Relaxed structures from a DFT study of B on C's site at the 90° Shockley partial in C (Fd-3m)

They can include metastable forms and reference structures, such as a clean host or a free molecule. Learned potentials proposed many of the starting structures, and made any amorphous part.

The defect in the dipole's cell (BC575, net moment 1 μB), relaxed in r2SCAN:
576
Lattice="12.3639 -12.4029 0.0097 13.8274 12.4029 -0.0127 0 0 10.0687" pbc="T T T"
C 12.922 -10.569 0.015
C 14.335 -10.037 0.016
C 9.907 -8.526 0.011
C 14.275 -8.492 0.012
C 11.36 -7.994 0.011
C 15.7 -7.96 0.008
C 6.915 -6.467 0.01
C 11.337 -6.441 0.008
C 15.688 -6.434 0.007
C 12.798 -5.925 0.008
C 12.819 -4.379 0.008
C 17.147 -4.407 0.006
C 14.286 -3.871 0.006
C 18.594 -3.924 0.018
C 5.4 -3.849 0.002
C 9.896 -3.844 0.005
C 18.633 -2.393 0.027
C 22.829 -2.426 0.001
C 9.96 -2.288 0.007
C 14.356 -2.328 0.004
C 2.36 -1.814 0.015
C 11.478 -1.79 0.006
C 2.194 -0.247 0.032
C 11.63 -0.244 0.016
C 0.705 0.264 0.015
C 4.979 0.317 0.046
C 13.117 0.261 0.003
C 13.253 1.807 0.005
C 22.375 1.759 -0.001
C 4.832 1.893 0.006
C 8.998 1.93 0.017
C 14.742 2.314 0.002
C 23.814 2.325 0.006
C 10.431 2.377 0.006
C 19.251 3.816 0.021
C 10.486 3.902 0.004
C 14.814 3.86 0.002
C 20.748 4.341 0.002
C 11.933 4.395 0.003
C 16.298 4.366 0.003
C 7.638 5.948 -0.002
C 11.955 5.926 0.003
C 16.316 5.923 0.001
C 9.08 6.435 0.011
C 13.4 6.44 0
C 17.786 6.443 0.003
C 9.077 7.946 0.024
C 13.383 7.982 -0.002
C 17.766 8.01 -0.003
C 10.504 8.459 -0.001
C 14.821 8.506 -0.002
C 14.756 10.052 -0.003
C 11.858 10.539 -0.01
C 20.076 -1.942 0.117
C 19.215 2.232 0.061
C 8.776 0.447 0.173
C 20.414 -0.46 0.417
C 7.272 0.458 0.842
C 21.902 -0.45 1.094
C 6.945 1.945 1.138
C 7.661 -3.815 1.233
C 7.673 -2.233 1.203
C 9.263 -1.741 1.249
C 18.1 -0.317 1.232
C 15.295 0.243 1.241
C 24.74 0.243 1.249
C 8.326 2.475 1.248
C 5.481 4.46 1.23
C 10.75 -10.589 1.27
C 12.175 -10.052 1.273
C 12.105 -8.506 1.269
C 16.424 -8.469 1.261
C 9.144 -8.03 1.268
C 13.543 -7.982 1.269
C 9.126 -6.452 1.264
C 13.524 -6.439 1.267
C 17.841 -6.438 1.254
C 19.284 -5.955 1.265
C 6.176 -5.941 1.268
C 10.6 -5.927 1.267
C 14.97 -5.924 1.265
C 19.291 -4.455 1.276
C 10.617 -4.366 1.266
C 14.992 -4.389 1.265
C 6.168 -4.348 1.258
C 20.723 -3.97 1.313
C 12.103 -3.86 1.267
C 16.445 -3.891 1.264
C 16.506 -2.354 1.261
C 3.128 -2.321 1.274
C 12.172 -2.313 1.267
C 17.956 -1.878 1.269
C 22.121 -1.948 1.262
C 4.589 -1.761 1.282
C 13.663 -1.807 1.263
C 13.799 -0.262 1.256
C 4.435 -0.199 1.343
C 9.516 -0.19 1.311
C 2.89 0.293 1.304
C 10.974 0.282 1.283
C 19.886 1.702 1.336
C 11.101 1.832 1.269
C 15.442 1.787 1.258
C 2.711 1.855 1.268
C 21.531 2.216 1.263
C 12.565 2.329 1.265
C 16.962 2.278 1.259
C 4.099 2.404 1.259
C 17.024 3.838 1.261
C 21.488 3.814 1.258
C 12.635 3.872 1.262
C 8.346 3.961 1.258
C 18.522 4.345 1.274
C 9.784 4.425 1.262
C 14.101 4.38 1.261
C 9.8 5.937 1.267
C 14.124 5.925 1.259
C 18.528 5.927 1.265
C 11.237 6.439 1.262
C 15.584 6.442 1.259
C 11.225 7.965 1.262
C 15.565 7.995 1.257
C 12.649 8.491 1.257
C 17.019 8.528 1.257
C 12.591 10.032 1.252
C 14.002 10.566 1.254
C 13.853 12.137 1.254
C 20.721 -2.473 1.353
C 19.552 0.156 1.468
C 7.37 -0.158 2.316
C 22.491 0.197 2.443
C 6.205 2.47 2.435
C 12.925 -10.568 2.531
C 14.336 -10.034 2.534
C 9.902 -8.53 2.525
C 14.275 -8.494 2.528
C 11.358 -7.996 2.526
C 15.7 -7.967 2.524
C 6.916 -6.466 2.526
C 11.337 -6.443 2.525
C 15.686 -6.441 2.523
C 8.389 -5.926 2.519
C 12.797 -5.926 2.525
C 17.123 -5.937 2.518
C 12.819 -4.38 2.524
C 17.138 -4.426 2.523
C 8.394 -4.341 2.51
C 18.577 -3.961 2.527
C 14.285 -3.872 2.523
C 5.431 -3.819 2.522
C 9.89 -3.837 2.525
C 18.596 -2.475 2.537
C 22.827 -2.407 2.528
C 9.943 -2.278 2.53
C 14.354 -2.33 2.52
C 5.39 -2.22 2.514
C 2.351 -1.816 2.528
C 11.471 -1.786 2.531
C 15.819 -1.832 2.517
C 7.02 -1.699 2.45
C 15.946 -0.283 2.502
C 24.036 -0.294 2.482
C 2.188 -0.246 2.538
C 11.623 -0.243 2.546
C 17.405 0.19 2.474
C 0.71 0.264 2.521
C 13.12 0.262 2.53
C 17.652 1.74 2.537
C 13.255 1.807 2.523
C 22.333 1.76 2.498
C 4.807 1.942 2.525
C 8.966 1.879 2.516
C 14.743 2.313 2.519
C 23.795 2.318 2.509
C 10.415 2.353 2.524
C 19.258 3.814 2.55
C 10.477 3.891 2.521
C 14.816 3.86 2.518
C 6.201 3.967 2.472
C 20.752 4.344 2.523
C 11.929 4.388 2.52
C 16.301 4.366 2.518
C 7.631 4.455 2.509
C 11.952 5.923 2.52
C 16.319 5.927 2.517
C 7.638 5.955 2.52
C 9.082 6.436 2.531
C 13.398 6.438 2.518
C 17.793 6.452 2.519
C 9.079 7.942 2.545
C 13.381 7.98 2.516
C 17.776 8.028 2.514
C 10.501 8.466 2.525
C 14.818 8.504 2.515
C 14.752 10.051 2.512
C 11.851 10.545 2.508
C 19.978 -1.946 2.647
C 8.822 0.317 2.553
C 19.248 2.229 2.587
C 5.028 0.446 2.697
C 19.65 -0.458 2.943
C 6.52 0.453 3.375
C 18.146 -0.447 3.613
C 21.945 -0.318 3.74
C 6.849 1.933 3.67
C 10.738 -10.59 3.781
C 12.169 -10.054 3.787
C 12.103 -8.507 3.786
C 16.422 -8.463 3.788
C 9.155 -8.012 3.785
C 13.541 -7.983 3.786
C 9.134 -6.445 3.78
C 13.522 -6.441 3.784
C 17.843 -6.437 3.774
C 6.176 -5.941 3.784
C 10.604 -5.923 3.782
C 14.968 -5.927 3.782
C 19.285 -5.948 3.787
C 6.168 -4.351 3.778
C 10.62 -4.366 3.782
C 14.989 -4.396 3.782
C 19.292 -4.445 3.796
C 20.726 -3.957 3.819
C 12.105 -3.86 3.782
C 16.436 -3.902 3.78
C 7.656 -3.816 3.768
C 16.491 -2.377 3.779
C 3.119 -2.329 3.78
C 12.176 -2.314 3.784
C 7.666 -2.23 3.751
C 17.925 -1.929 3.768
C 22.092 -1.894 3.779
C 4.557 -1.762 3.778
C 13.666 -1.807 3.78
C 9.224 -1.741 3.808
C 13.803 -0.261 3.782
C 4.286 -0.192 3.84
C 15.29 0.243 3.769
C 24.732 0.245 3.753
C 2.84 0.287 3.806
C 10.925 0.289 3.817
C 11.092 1.832 3.788
C 15.439 1.789 3.778
C 2.707 1.859 3.786
C 12.563 2.327 3.781
C 16.957 2.287 3.777
C 21.58 2.29 3.789
C 4.099 2.42 3.786
C 8.29 2.394 3.758
C 17.022 3.843 3.779
C 21.521 3.847 3.779
C 8.329 3.924 3.767
C 12.634 3.871 3.779
C 18.521 4.35 3.79
C 9.775 4.407 3.778
C 14.101 4.379 3.777
C 5.483 4.456 3.751
C 9.794 5.927 3.784
C 14.124 5.924 3.776
C 18.528 5.928 3.78
C 11.235 6.432 3.778
C 15.583 6.441 3.775
C 11.224 7.959 3.777
C 15.563 7.993 3.772
C 12.649 8.491 3.773
C 17.015 8.524 3.772
C 12.591 10.035 3.769
C 14.004 10.567 3.769
C 13.857 12.137 3.76
C 20.717 -2.451 3.853
C 9.37 -0.194 3.857
C 20.122 1.726 3.854
C 20.496 0.177 3.989
C 6.427 -0.177 4.83
C 12.922 -10.569 5.049
C 9.907 -8.525 5.045
C 14.276 -8.492 5.046
C 11.36 -7.993 5.045
C 15.7 -7.96 5.043
C 6.917 -6.464 5.045
C 11.337 -6.44 5.043
C 15.688 -6.434 5.041
C 8.391 -5.929 5.037
C 12.797 -5.925 5.043
C 17.129 -5.927 5.036
C 12.819 -4.379 5.042
C 17.147 -4.408 5.041
C 8.399 -4.35 5.027
C 14.286 -3.871 5.04
C 5.4 -3.848 5.037
C 9.896 -3.843 5.039
C 22.826 -2.421 5.034
C 5.342 -2.292 5.027
C 9.96 -2.288 5.042
C 14.356 -2.328 5.039
C 2.359 -1.814 5.049
C 11.478 -1.79 5.041
C 15.828 -1.832 5.032
C 6.796 -1.725 4.962
C 15.996 -0.289 5.002
C 24.085 -0.288 5.013
C 17.55 0.195 4.963
C 22.638 0.19 4.98
C 0.705 0.264 5.049
C 13.117 0.26 5.037
C 17.692 1.742 5.009
C 13.252 1.806 5.038
C 22.365 1.762 5.041
C 4.832 1.893 5.041
C 14.74 2.314 5.034
C 23.806 2.328 5.037
C 10.43 2.377 5.04
C 6.206 2.451 4.967
C 19.262 3.817 5.046
C 10.486 3.902 5.039
C 14.814 3.86 5.035
C 6.197 3.957 5.001
C 20.752 4.349 5.038
C 7.631 4.445 5.023
C 11.932 4.395 5.037
C 16.298 4.367 5.035
C 7.638 5.948 5.032
C 11.955 5.926 5.037
C 16.316 5.924 5.034
C 9.08 6.436 5.045
C 13.4 6.44 5.034
C 17.786 6.447 5.035
C 13.383 7.982 5.032
C 17.766 8.011 5.031
C 10.502 8.462 5.032
C 14.82 8.506 5.032
C 14.756 10.053 5.031
C 11.855 10.542 5.024
C 14.335 -10.037 5.05
C 18.594 -3.923 5.053
C 18.632 -2.394 5.062
C 20.075 -1.933 5.15
C 2.194 -0.246 5.066
C 11.63 -0.244 5.051
C 4.979 0.317 5.08
C 8.997 1.93 5.052
C 19.256 2.229 5.06
C 9.076 7.946 5.058
C 8.776 0.447 5.207
C 20.403 -0.451 5.445
C 7.273 0.458 5.876
C 21.899 -0.446 6.125
C 7.673 -2.233 6.237
C 6.945 1.945 6.173
C 10.751 -10.588 6.302
C 12.176 -10.052 6.304
C 12.106 -8.505 6.303
C 16.424 -8.469 6.295
C 9.144 -8.029 6.303
C 13.543 -7.981 6.303
C 9.126 -6.451 6.299
C 13.524 -6.439 6.301
C 17.841 -6.437 6.289
C 19.285 -5.955 6.3
C 6.176 -5.94 6.302
C 10.601 -5.927 6.301
C 14.97 -5.923 6.3
C 19.292 -4.453 6.311
C 10.617 -4.366 6.3
C 14.993 -4.389 6.299
C 6.168 -4.348 6.293
C 20.723 -3.969 6.346
C 12.103 -3.86 6.301
C 16.445 -3.891 6.298
C 7.661 -3.815 6.268
C 16.506 -2.353 6.296
C 3.129 -2.321 6.308
C 12.172 -2.313 6.302
C 17.956 -1.877 6.303
C 22.119 -1.944 6.295
C 4.589 -1.761 6.316
C 13.663 -1.807 6.297
C 9.263 -1.741 6.283
C 13.8 -0.262 6.29
C 18.101 -0.316 6.268
C 9.516 -0.19 6.346
C 15.297 0.243 6.274
C 24.739 0.244 6.281
C 2.89 0.293 6.338
C 10.974 0.282 6.317
C 11.102 1.832 6.303
C 15.444 1.787 6.285
C 2.711 1.856 6.302
C 21.533 2.218 6.305
C 12.566 2.329 6.299
C 16.966 2.28 6.285
C 4.099 2.404 6.293
C 8.326 2.475 6.282
C 17.025 3.839 6.29
C 21.489 3.816 6.295
C 12.636 3.872 6.296
C 8.346 3.961 6.292
C 18.522 4.349 6.302
C 9.785 4.425 6.296
C 14.101 4.38 6.294
C 5.481 4.46 6.265
C 9.8 5.937 6.301
C 14.124 5.925 6.293
C 18.528 5.928 6.293
C 11.237 6.439 6.296
C 15.584 6.442 6.292
C 11.225 7.965 6.295
C 15.565 7.995 6.291
C 12.649 8.492 6.291
C 17.019 8.528 6.291
C 12.59 10.033 6.285
C 14.002 10.567 6.288
C 13.853 12.137 6.288
C 20.72 -2.471 6.385
C 4.435 -0.199 6.377
C 19.886 1.707 6.36
C 19.551 0.162 6.502
C 7.37 -0.158 7.351
C 8.394 -4.34 7.545
C 5.39 -2.22 7.549
C 7.019 -1.699 7.485
C 15.949 -0.281 7.537
C 24.037 -0.297 7.516
C 17.408 0.196 7.508
C 22.495 0.192 7.479
C 22.346 1.76 7.538
C 23.806 2.316 7.538
C 6.205 2.47 7.469
C 6.201 3.967 7.506
C 7.632 4.455 7.543
C 13.382 7.98 7.549
C 17.776 8.027 7.548
C 14.819 8.504 7.549
C 14.752 10.05 7.546
C 11.853 10.544 7.541
C 12.925 -10.569 7.564
C 14.336 -10.035 7.567
C 9.904 -8.53 7.559
C 14.275 -8.493 7.562
C 11.359 -7.996 7.56
C 15.7 -7.967 7.558
C 6.915 -6.467 7.56
C 11.337 -6.442 7.559
C 15.686 -6.44 7.557
C 8.389 -5.927 7.554
C 12.798 -5.926 7.559
C 17.124 -5.936 7.552
C 12.819 -4.38 7.559
C 17.138 -4.424 7.557
C 18.578 -3.959 7.562
C 14.286 -3.872 7.557
C 5.431 -3.82 7.557
C 9.89 -3.837 7.559
C 18.598 -2.469 7.572
C 22.828 -2.409 7.561
C 9.943 -2.278 7.564
C 14.355 -2.329 7.555
C 2.351 -1.817 7.562
C 11.472 -1.786 7.566
C 15.82 -1.83 7.551
C 2.188 -0.246 7.571
C 11.624 -0.242 7.58
C 0.71 0.264 7.555
C 8.822 0.317 7.587
C 13.121 0.262 7.564
C 13.257 1.807 7.556
C 17.648 1.752 7.558
C 4.807 1.942 7.559
C 8.966 1.879 7.551
C 19.213 2.248 7.587
C 14.747 2.313 7.551
C 10.416 2.353 7.558
C 19.244 3.819 7.57
C 10.477 3.892 7.555
C 14.816 3.86 7.551
C 20.749 4.34 7.557
C 11.929 4.388 7.554
C 16.301 4.366 7.551
C 11.953 5.923 7.553
C 16.319 5.927 7.55
C 7.638 5.955 7.554
C 9.082 6.436 7.564
C 13.399 6.438 7.552
C 17.794 6.45 7.552
C 9.079 7.943 7.579
C 10.503 8.464 7.558
C 19.983 -1.95 7.677
C 5.028 0.446 7.731
C 19.66 -0.445 7.987
C 6.52 0.453 8.41
C 18.152 -0.436 8.651
C 6.849 1.933 8.704
C 10.741 -10.592 8.816
C 12.172 -10.055 8.821
C 12.103 -8.507 8.82
C 16.422 -8.463 8.822
C 9.158 -8.013 8.819
C 13.542 -7.983 8.82
C 9.133 -6.444 8.814
C 13.522 -6.441 8.819
C 17.843 -6.437 8.808
C 6.175 -5.944 8.819
C 10.604 -5.924 8.817
C 14.968 -5.927 8.817
C 19.285 -5.948 8.821
C 6.168 -4.352 8.812
C 10.62 -4.365 8.816
C 14.989 -4.395 8.816
C 19.292 -4.443 8.83
C 12.105 -3.86 8.817
C 16.437 -3.9 8.815
C 7.656 -3.817 8.803
C 16.493 -2.374 8.814
C 3.119 -2.33 8.815
C 12.176 -2.314 8.818
C 7.665 -2.23 8.785
C 17.928 -1.923 8.803
C 22.103 -1.907 8.815
C 4.557 -1.763 8.812
C 13.666 -1.806 8.814
C 9.224 -1.741 8.843
C 13.804 -0.261 8.816
C 21.953 -0.337 8.778
C 15.291 0.245 8.803
C 24.734 0.242 8.787
C 2.84 0.287 8.84
C 11.093 1.832 8.822
C 15.44 1.791 8.813
C 2.707 1.859 8.82
C 12.564 2.327 8.815
C 16.957 2.29 8.811
C 21.629 2.277 8.815
C 4.099 2.419 8.82
C 8.291 2.394 8.792
C 17.02 3.844 8.813
C 21.518 3.841 8.812
C 8.329 3.924 8.801
C 12.635 3.871 8.813
C 18.517 4.347 8.824
C 9.775 4.407 8.813
C 14.102 4.378 8.811
C 5.484 4.456 8.786
C 9.794 5.927 8.818
C 14.124 5.924 8.81
C 18.527 5.927 8.814
C 11.236 6.432 8.812
C 15.584 6.44 8.809
C 11.225 7.957 8.811
C 15.563 7.992 8.807
C 12.65 8.49 8.807
C 17.015 8.523 8.806
C 12.592 10.034 8.803
C 14.006 10.567 8.804
C 13.858 12.136 8.794
C 20.728 -3.96 8.853
C 20.72 -2.452 8.886
C 4.286 -0.192 8.874
C 9.37 -0.194 8.891
C 10.925 0.289 8.852
B 20.079 1.735 8.882
C 20.537 0.131 9.041
C 6.427 -0.177 9.864
C 6.796 -1.725 9.996
C 15.996 -0.287 10.037
C 24.089 -0.291 10.049
C 17.548 0.201 10.001
C 22.646 0.183 10.016
C 6.206 2.45 10.001
C 6.197 3.957 10.035
C 8.391 -5.931 10.071
C 17.129 -5.927 10.07
C 8.399 -4.35 10.061
C 5.341 -2.292 10.061
C 15.829 -1.831 10.067
C 17.68 1.75 10.06
C 7.631 4.444 10.057
